Relaxed crystal structures

Gd2CuO4 (I4/mmm), relaxed in r2SCAN+rVV10:
{"group": "I4/mmm", "cell": {"a": 3.867, "c": 11.809}, "sites": [["Gd", "4e", 0, 0, 0.3502], ["Cu", "2a", 0, 0, 0], ["O", "4c", 0, 0.5, 0], ["O", "4d", 0, 0.5, 0.25]]}

Gd2PdO4 (I4/mmm), relaxed in r2SCAN+rVV10:
{"group": "I4/mmm", "cell": {"a": 3.96, "c": 11.768}, "sites": [["Gd", "4e", 0, 0, 0.3471], ["Pd", "2a", 0, 0, 0], ["O", "4c", 0, 0.5, 0], ["O", "4d", 0, 0.5, 0.25]]}

GdZnON (R-3m), relaxed in r2SCAN+rVV10:
{"group": "R-3m", "cell": {"a": 3.624, "c": 27.533}, "sites": [["Gd", "6c", 0, 0, 0.3894], ["O", "6c", 0, 0, 0.3021], ["N", "6c", 0, 0, 0.1174], ["Zn", "6c", 0, 0, 0.1949]]}

Gd2CuO2N (Immm), relaxed in r2SCAN+rVV10:
{"group": "Immm", "cell": {"a": 3.922, "b": 3.694, "c": 12.042}, "sites": [["Gd", "4i", 0, 0, 0.349], ["Cu", "2a", 0, 0, 0], ["N", "2b", 0, 0.5, 0.5], ["O", "4j", 0.5, 0, 0.2686]]}

GdThO2N (P3m1), relaxed in r2SCAN+rVV10:
{"group": "P3m1", "cell": {"a": 3.849, "c": 5.838}, "sites": [["Gd", "1b", "1/3", "2/3", 0.2615], ["Th", "1c", "2/3", "1/3", 0.7636], ["O", "1a", 0, 0, -0.0022], ["O", "1c", "2/3", "1/3", 0.3379], ["N", "1b", "1/3", "2/3", 0.649]]}

GdThO2N (P-3m1), relaxed in r2SCAN+rVV10:
{"group": "P-3m1", "cell": {"a": 3.789, "c": 12.149}, "sites": [["Gd", "2d", "1/3", "2/3", 0.1202], ["O", "2d", "1/3", "2/3", 0.9273], ["N", "2c", 0, 0, 0.2604], ["Th", "2d", "1/3", "2/3", 0.6379], ["O", "2d", "1/3", "2/3", 0.4335]]}

LaGdO3 (P3m1), relaxed in r2SCAN+rVV10:
{"group": "P3m1", "cell": {"a": 3.828, "c": 5.966}, "sites": [["Gd", "1b", "1/3", "2/3", 0.2413], ["La", "1c", "2/3", "1/3", 0.7503], ["O", "1a", 0, 0, -0.0145], ["O", "1c", "2/3", "1/3", 0.3238], ["O", "1b", "1/3", "2/3", 0.6197]]}

Gd2MoO6 (Ccce), relaxed in r2SCAN+rVV10:
{"group": "Ccce", "origin": 1, "cell": {"a": 5.513, "b": 15.574, "c": 5.526}, "sites": [["Mo", "4a", 0, 0, 0], ["Gd", "8f", 0, 0.3249, 0], ["O", "8h", 0.25, 0.25, 0.257], ["O", "16i", 0.1759, 0.0737, 0.1743]]}

Gd2WO6 (Ccce), relaxed in r2SCAN+rVV10:
{"group": "Ccce", "origin": 2, "cell": {"a": 5.505, "b": 15.639, "c": 5.517}, "sites": [["Gd", "8f", 0, 0.5746, 0.25], ["W", "4a", 0, 0.25, 0.25], ["O", "8h", 0.25, 0, 0.0067], ["O", "16i", 0.1777, 0.1764, 0.4263]]}
